Relaxed surfaces of Y6C2N (C2/m)

Miller indices refer to the conventional cell with roughly a = 15.9 Å, b = 3.6 Å, c = 7.3 Å, beta = 105.3°. A slab's termination, or an adsorbate's site, needn't be the most stable one. Unless it was free, the lattice is the bulk crystal's, which may come from another functional.

A (11-2) slab (8 C, 4 N and 24 Y atoms, net moment 2.9 μB), relaxed in r2SCAN:
36
Lattice="8.1478 0 0 3.481 9.6443 0 0 0 23.2083" pbc="T T F"
Y 5.87 0.852 7.747
Y 4.288 4.086 7.694
Y 2.731 7.333 7.789
C 6.497 3.12 7.925
Y 7.254 5.509 7.902
C 4.895 6.4 7.905
Y 5.67 8.757 7.926
Y 8.81 2.3 7.98
N 11.492 9.603 7.981
Y 0.015 0.04 10.332
N 8.898 2.362 10.332
Y 6.602 3.219 10.307
C 7.378 5.548 10.333
Y 5.043 6.433 10.295
C 5.769 8.816 10.309
Y 3.058 1.52 10.38
Y 9.663 4.69 10.391
Y 8.111 7.927 10.389
Y 8.993 2.433 12.817
Y 7.45 5.604 12.828
Y 5.878 8.841 12.819
Y 5.465 0.691 12.913
C 3.13 1.576 12.876
Y 3.905 3.905 12.902
N 9.757 4.762 12.876
Y 10.493 7.084 12.876
C 8.22 7.952 12.899
Y 9.845 4.824 15.229
N 10.645 7.165 15.227
C 5.613 0.724 15.304
Y 3.254 1.615 15.306
C 4.011 4.004 15.283
Y 8.318 8.011 15.283
Y 11.258 9.435 15.419
Y 6.22 3.038 15.514
Y 4.637 6.272 15.461

A (11-2) slab with NY6 beyond the crystal's formula (8 C, 5 N and 30 Y atoms, net moment 6.3 μB), relaxed in r2SCAN:
43
Lattice="8.1478 0 0 3.481 9.6443 0 0 0 25.77" pbc="T T F"
Y 5.84 0.855 7.79
Y 4.28 3.972 7.775
Y 10.819 7.436 7.827
C 6.47 3.122 7.928
Y 7.346 5.451 7.938
Y 8.784 2.285 8.006
Y 5.685 8.859 7.959
N 11.482 9.619 7.969
Y 6.574 3.221 10.327
C 7.384 5.552 10.32
Y 5.05 6.446 10.334
C 5.774 8.807 10.303
Y 8.144 0.009 10.352
Y 3.041 1.517 10.391
N 8.883 2.359 10.36
Y 9.673 4.696 10.386
Y 8.117 7.93 10.374
Y 8.982 2.439 12.797
Y 7.453 5.606 12.803
Y 5.876 8.83 12.813
C 3.096 1.562 12.876
N 9.721 4.749 12.885
C 8.198 7.936 12.894
Y 5.419 0.668 12.957
Y 3.841 3.892 12.968
Y 10.46 7.059 12.973
Y 3.178 1.568 15.396
Y 6.244 3.052 15.436
C 3.91 3.946 15.45
Y 9.769 4.802 15.384
Y 4.721 6.278 15.443
N 10.56 7.14 15.41
Y 8.254 7.981 15.379
Y 11.298 9.489 15.418
C 5.52 0.691 15.467
Y 5.61 0.639 17.811
Y 3.949 4.048 17.832
C 4.824 6.377 17.842
Y 10.658 7.213 17.764
N 11.442 9.523 17.801
Y 8.623 2.062 17.943
Y 7.015 5.527 17.995
Y 5.455 8.644 17.98

A (11-2) slab with N2Y12 beyond the crystal's formula (6 C, 5 N and 30 Y atoms, net moment 7.2 μB), relaxed in r2SCAN:
41
Lattice="8.1478 0 0 3.481 9.6443 0 0 0 25.77" pbc="T T F"
Y 4 3.948 7.843
Y 5.841 0.786 7.873
Y 7.407 5.575 7.942
Y 10.77 7.446 7.874
Y 5.689 8.899 7.958
N 11.513 9.62 7.97
Y 8.88 2.249 8.083
Y 6.571 3.239 10.279
C 7.379 5.551 10.282
Y 5.049 6.431 10.259
C 5.766 8.826 10.286
Y 8.128 0.03 10.374
Y 3.077 1.536 10.417
N 8.894 2.355 10.399
Y 9.68 4.688 10.38
Y 8.111 7.937 10.371
Y 8.974 2.451 12.801
Y 7.442 5.602 12.79
Y 5.876 8.822 12.803
C 3.094 1.569 12.895
N 9.721 4.749 12.885
C 8.2 7.93 12.875
Y 5.418 0.676 12.967
Y 3.853 3.896 12.98
Y 10.468 7.047 12.969
Y 3.183 1.562 15.399
Y 9.762 4.81 15.39
N 10.549 7.144 15.371
Y 8.218 7.962 15.353
Y 11.314 9.468 15.396
C 5.528 0.673 15.484
Y 6.246 3.067 15.511
C 3.915 3.948 15.488
Y 4.723 6.26 15.491
Y 10.562 7.249 17.687
Y 5.605 0.599 17.812
Y 3.887 3.924 17.828
N 11.41 9.523 17.8
Y 8.673 2.053 17.896
Y 7.295 5.55 17.927
Y 5.454 8.713 17.897

A (11-2) slab with N2Y16 beyond the crystal's formula (12 C, 8 N and 52 Y atoms, net moment 18.2 μB), relaxed in r2SCAN:
72
Lattice="10.7141 0 0 -3.6162 14.6685 0 0 0 28.3317" pbc="T T F"
Y 5.2 8.745 7.985
Y 1.977 8.824 8.03
Y 1.86 5.528 8.201
Y 8.801 5.692 8.16
N 3.566 7.203 8.205
Y 5.185 5.464 8.286
Y 3.604 11.188 10.22
Y 7.209 11.078 10.308
Y 0.079 11.099 10.364
C 1.733 5.459 10.532
C 8.83 5.539 10.453
Y -0.018 7.21 10.508
Y -0.089 3.789 10.557
Y 3.523 3.75 10.623
Y 7.06 3.813 10.608
N 5.293 5.425 10.594
Y 3.533 7.158 10.588
Y 7.038 7.193 10.574
Y -1.697 12.959 12.612
Y 1.817 12.972 12.612
Y 5.425 13.001 12.6
N 0.086 11.304 12.725
C 3.593 11.344 12.658
C 7.214 11.355 12.658
Y -1.7 9.625 12.843
Y 1.821 9.624 12.841
Y 5.398 9.626 12.806
C -0.103 3.674 13.013
C 3.521 3.677 13.048
N 7.066 3.683 13.047
Y 1.706 5.382 13.001
Y 5.318 5.353 12.989
Y 8.836 5.391 12.968
Y 1.7 1.985 13.201
Y 5.299 1.995 13.195
Y 8.82 2.02 13.182
Y 3.608 11.295 15.137
Y 7.207 11.305 15.131
Y 0.087 11.27 15.15
Y 3.589 7.937 15.343
Y 7.201 7.908 15.331
C -1.705 9.616 15.319
N 1.841 9.607 15.285
C 5.386 9.613 15.283
Y 0.071 7.9 15.364
Y -0.107 3.666 15.488
Y 3.508 3.664 15.525
Y 7.086 3.666 15.49
N 8.821 1.986 15.606
Y 3.482 0.289 15.731
Y 7.09 0.318 15.72
Y 10.604 0.332 15.72
C 1.693 1.935 15.673
C 5.314 1.946 15.673
Y 5.374 6.132 17.744
N 3.614 7.866 17.738
Y 1.847 9.478 17.724
Y 5.384 9.54 17.708
Y 1.869 6.097 17.758
Y 8.925 6.08 17.824
C 7.174 7.831 17.8
Y -1.718 9.502 17.774
C 0.077 7.752 17.878
Y 1.698 2.212 18.024
Y 8.828 2.192 17.968
Y 5.302 2.102 18.112
Y 3.722 7.826 20.046
N 5.341 6.088 20.127
Y 7.047 7.763 20.131
Y 0.106 7.599 20.171
Y 3.707 4.545 20.347
Y 6.93 4.467 20.302
